Relaxed crystal structures

NaTa3O6 (Immm), relaxed in r2SCANh:
{"group": "Immm", "cell": {"a": 7.063, "b": 10.243, "c": 6.495}, "sites": [["Na", "4j", 0.5, 0, 0.265], ["Ta", "4i", 0, 0, 0.1995], ["Ta", "8n", 0.2278, 0.2214, 0], ["O", "16o", 0.195, 0.1353, 0.276], ["O", "4g", 0, 0.3296, 0], ["O", "4h", 0, 0.3338, 0.5]]}

CaHf2TaO6 (Immm), relaxed in r2SCANh:
{"group": "Immm", "cell": {"a": 7.304, "b": 10.251, "c": 6.777}, "sites": [["Ca", "4j", 0.5, 0, 0.2602], ["Ta", "4i", 0, 0, 0.1969], ["Hf", "8n", 0.2373, 0.2284, 0], ["O", "16o", 0.1894, 0.1326, 0.2723], ["O", "4g", 0, 0.3368, 0], ["O", "4h", 0, 0.3488, 0.5]]}

CaTa3O6 (Immm), relaxed in r2SCANh:
{"group": "Immm", "cell": {"a": 7.085, "b": 10.179, "c": 6.638}, "sites": [["Ca", "4j", 0.5, 0, 0.2548], ["Ta", "4i", 0, 0, 0.1895], ["Ta", "8n", 0.2273, 0.2188, 0], ["O", "16o", 0.1962, 0.1371, 0.2781], ["O", "4g", 0, 0.3351, 0], ["O", "4h", 0, 0.3394, 0.5]]}

CaZrTa2O6 (Pmmm), relaxed in r2SCANh:
{"group": "Pmmm", "cell": {"a": 7.163, "b": 10.232, "c": 6.75}, "sites": [["Ca", "2s", 0.5, 0, 0.2564], ["Ca", "2r", 0, 0.5, 0.2465], ["Ta", "2q", 0, 0, 0.1875], ["Ta", "2t", 0.5, 0.5, 0.301], ["Ta", "4y", 0.228, 0.2274, 0], ["Zr", "4z", 0.2734, 0.2751, 0.5], ["O", "8A", 0.1986, 0.132, 0.2599], ["O", "8A", 0.3038, 0.3673, 0.2155], ["O", "2m", 0, 0.338, 0], ["O", "2o", 0.5, 0.161, 0], ["O", "2p", 0.5, 0.1517, 0.5], ["O", "2n", 0, 0.3477, 0.5]]}

CaAlTa2O6 (Pmmm), relaxed in r2SCANh:
{"group": "Pmmm", "cell": {"a": 6.994, "b": 10.111, "c": 6.418}, "sites": [["Ca", "2s", 0.5, 0, 0.2697], ["Ca", "2r", 0, 0.5, 0.2605], ["Ta", "2q", 0, 0, 0.1989], ["Ta", "2t", 0.5, 0.5, 0.2944], ["Ta", "4y", 0.2283, 0.2286, 0], ["Al", "4z", 0.2518, 0.2536, 0.5], ["O", "8A", 0.1995, 0.1323, 0.2768], ["O", "8A", 0.302, 0.3643, 0.2361], ["O", "2m", 0, 0.3421, 0], ["O", "2o", 0.5, 0.1591, 0], ["O", "2p", 0.5, 0.1869, 0.5], ["O", "2n", 0, 0.3251, 0.5]]}

CaYAl2Ta4O12 (Pmmm), relaxed in r2SCANh:
{"group": "Pmmm", "cell": {"a": 6.988, "b": 10.05, "c": 6.469}, "sites": [["Ca", "2s", 0.5, 0, 0.2688], ["Y", "2r", 0, 0.5, 0.2586], ["Ta", "2q", 0, 0, 0.2002], ["Ta", "2t", 0.5, 0.5, 0.3018], ["Ta", "4y", 0.2295, 0.2246, 0], ["Al", "4z", 0.2571, 0.2557, 0.5], ["O", "8A", 0.1968, 0.1348, 0.2815], ["O", "8A", 0.2959, 0.3648, 0.2359], ["O", "2m", 0, 0.346, 0], ["O", "2o", 0.5, 0.1603, 0], ["O", "2p", 0.5, 0.1869, 0.5], ["O", "2n", 0, 0.3375, 0.5]]}

NaCaHf2Ta4O12 (Pmmm), relaxed in r2SCANh:
{"group": "Pmmm", "cell": {"a": 7.193, "b": 10.192, "c": 6.658}, "sites": [["Ca", "2s", 0.5, 0, 0.2601], ["Na", "2r", 0, 0.5, 0.2388], ["Ta", "2q", 0, 0, 0.1905], ["Ta", "2t", 0.5, 0.5, 0.2934], ["Ta", "4y", 0.2259, 0.2268, 0], ["Hf", "4z", 0.2629, 0.2772, 0.5], ["O", "8A", 0.1975, 0.1318, 0.2652], ["O", "8A", 0.3126, 0.3639, 0.2174], ["O", "2m", 0, 0.334, 0], ["O", "2o", 0.5, 0.1596, 0], ["O", "2p", 0.5, 0.1629, 0.5], ["O", "2n", 0, 0.3408, 0.5]]}

CaLaSc2Ta4O12 (Pmmm), relaxed in r2SCANh:
{"group": "Pmmm", "cell": {"a": 7.168, "b": 10.235, "c": 6.819}, "sites": [["La", "2s", 0.5, 0, 0.2555], ["Ca", "2r", 0, 0.5, 0.2531], ["Ta", "2q", 0, 0, 0.1852], ["Ta", "2t", 0.5, 0.5, 0.2964], ["Ta", "4y", 0.2256, 0.2347, 0], ["Sc", "4z", 0.2609, 0.2761, 0.5], ["O", "8A", 0.1981, 0.1323, 0.2563], ["O", "8A", 0.307, 0.367, 0.2161], ["O", "2m", 0, 0.3451, 0], ["O", "2o", 0.5, 0.1722, 0], ["O", "2p", 0.5, 0.159, 0.5], ["O", "2n", 0, 0.349, 0.5]]}

SrTa3O6 (Immm), relaxed in r2SCANh:
{"group": "Immm", "cell": {"a": 7.137, "b": 10.39, "c": 6.684}, "sites": [["Sr", "4j", 0.5, 0, 0.2562], ["Ta", "4i", 0, 0, 0.1877], ["Ta", "8n", 0.2279, 0.2174, 0], ["O", "16o", 0.1943, 0.1383, 0.2764], ["O", "4g", 0, 0.3255, 0], ["O", "4h", 0, 0.3297, 0.5]]}

NaTa3O5F (Immm), relaxed in r2SCAN:
{"group": "Immm", "cell": {"a": 7.233, "b": 10.18, "c": 6.431}, "sites": [["Na", "4j", 0.5, 0, 0.2698], ["Ta", "4i", 0, 0, 0.1997], ["Ta", "8n", 0.2446, 0.2095, 0], ["O", "16o", 0.1917, 0.1394, 0.2867], ["F", "4g", 0, 0.3299, 0], ["O", "4h", 0, 0.35, 0.5]]}

SrHfTa2O6 (Pmmm), relaxed in r2SCANh:
{"group": "Pmmm", "cell": {"a": 7.236, "b": 10.394, "c": 6.785}, "sites": [["Sr", "2s", 0.5, 0, 0.2552], ["Sr", "2r", 0, 0.5, 0.2365], ["Ta", "2q", 0, 0, 0.1837], ["Ta", "2t", 0.5, 0.5, 0.2977], ["Ta", "4y", 0.2286, 0.2181, 0], ["Hf", "4z", 0.2642, 0.2743, 0.5], ["O", "8A", 0.1915, 0.1371, 0.2693], ["O", "8A", 0.309, 0.3659, 0.2227], ["O", "2m", 0, 0.324, 0], ["O", "2o", 0.5, 0.1733, 0], ["O", "2p", 0.5, 0.1704, 0.5], ["O", "2n", 0, 0.3443, 0.5]]}

SrCaHf2Ta4O12 (Pmmm), relaxed in r2SCANh:
{"group": "Pmmm", "cell": {"a": 7.203, "b": 10.293, "c": 6.753}, "sites": [["Sr", "2s", 0.5, 0, 0.2552], ["Ca", "2r", 0, 0.5, 0.2392], ["Ta", "2q", 0, 0, 0.1844], ["Ta", "2t", 0.5, 0.5, 0.2965], ["Ta", "4y", 0.2272, 0.2221, 0], ["Hf", "4z", 0.2622, 0.2769, 0.5], ["O", "8A", 0.1905, 0.1385, 0.2706], ["O", "8A", 0.3065, 0.3676, 0.221], ["O", "2m", 0, 0.3345, 0], ["O", "2o", 0.5, 0.1752, 0], ["O", "2p", 0.5, 0.1728, 0.5], ["O", "2n", 0, 0.3561, 0.5]]}

SrCaHf2Ta4O12 (Pmm2), relaxed in r2SCANh:
{"group": "Pmm2", "cell": {"a": 6.752, "b": 7.164, "c": 10.318}, "sites": [["Sr", "2f", 0.2536, 0.5, 0.0026], ["Ca", "2e", 0.2444, 0, 0.5022], ["Ta", "2e", 0.1941, 0, -0.0006], ["Ta", "2f", 0.306, 0.5, 0.4994], ["Ta", "2g", 0, 0.2228, 0.2267], ["Hf", "2g", 0, 0.2278, 0.7723], ["Ta", "2h", 0.5, 0.2749, 0.7208], ["Hf", "2h", 0.5, 0.2682, 0.2787], ["O", "4i", 0.2665, 0.1915, 0.1381], ["O", "4i", 0.279, 0.194, 0.8675], ["O", "4i", 0.2349, 0.3033, 0.6341], ["O", "4i", 0.2208, 0.3017, 0.371], ["O", "1a", 0, 0, 0.3409], ["O", "1a", 0, 0, 0.654], ["O", "1b", 0, 0.5, 0.1752], ["O", "1b", 0, 0.5, 0.8345], ["O", "1d", 0.5, 0.5, 0.8318], ["O", "1d", 0.5, 0.5, 0.1671], ["O", "1c", 0.5, 0, 0.6613], ["O", "1c", 0.5, 0, 0.3538]]}

SrCaHf2Ta4O12 (P21/m), relaxed in r2SCANh:
{"group": "P2_1/m", "cell": {"a": 6.744, "b": 7.175, "c": 10.329, "beta": 89.98}, "sites": [["Sr", "2e", 0.4935, 0.75, 0.7514], ["Ca", "2e", 0.0027, 0.75, 0.749], ["Ta", "2e", 0.9447, 0.25, 0.7522], ["Ta", "2e", 0.5554, 0.25, 0.7528], ["Ta", "4f", 0.752, 0.4733, 0.9681], ["Hf", "4f", 0.7516, 0.4825, 0.5203], ["O", "4f", 0.0244, 0.4442, 0.8877], ["O", "4f", 0.4752, 0.4433, 0.8895], ["O", "4f", 0.0212, 0.4437, 0.6222], ["O", "4f", 0.4794, 0.4422, 0.6201], ["O", "2e", 0.7617, 0.25, 0.0829], ["O", "2e", 0.7602, 0.25, 0.4096], ["O", "2e", 0.7586, 0.75, 0.9142], ["O", "2e", 0.7585, 0.75, 0.5915]]}
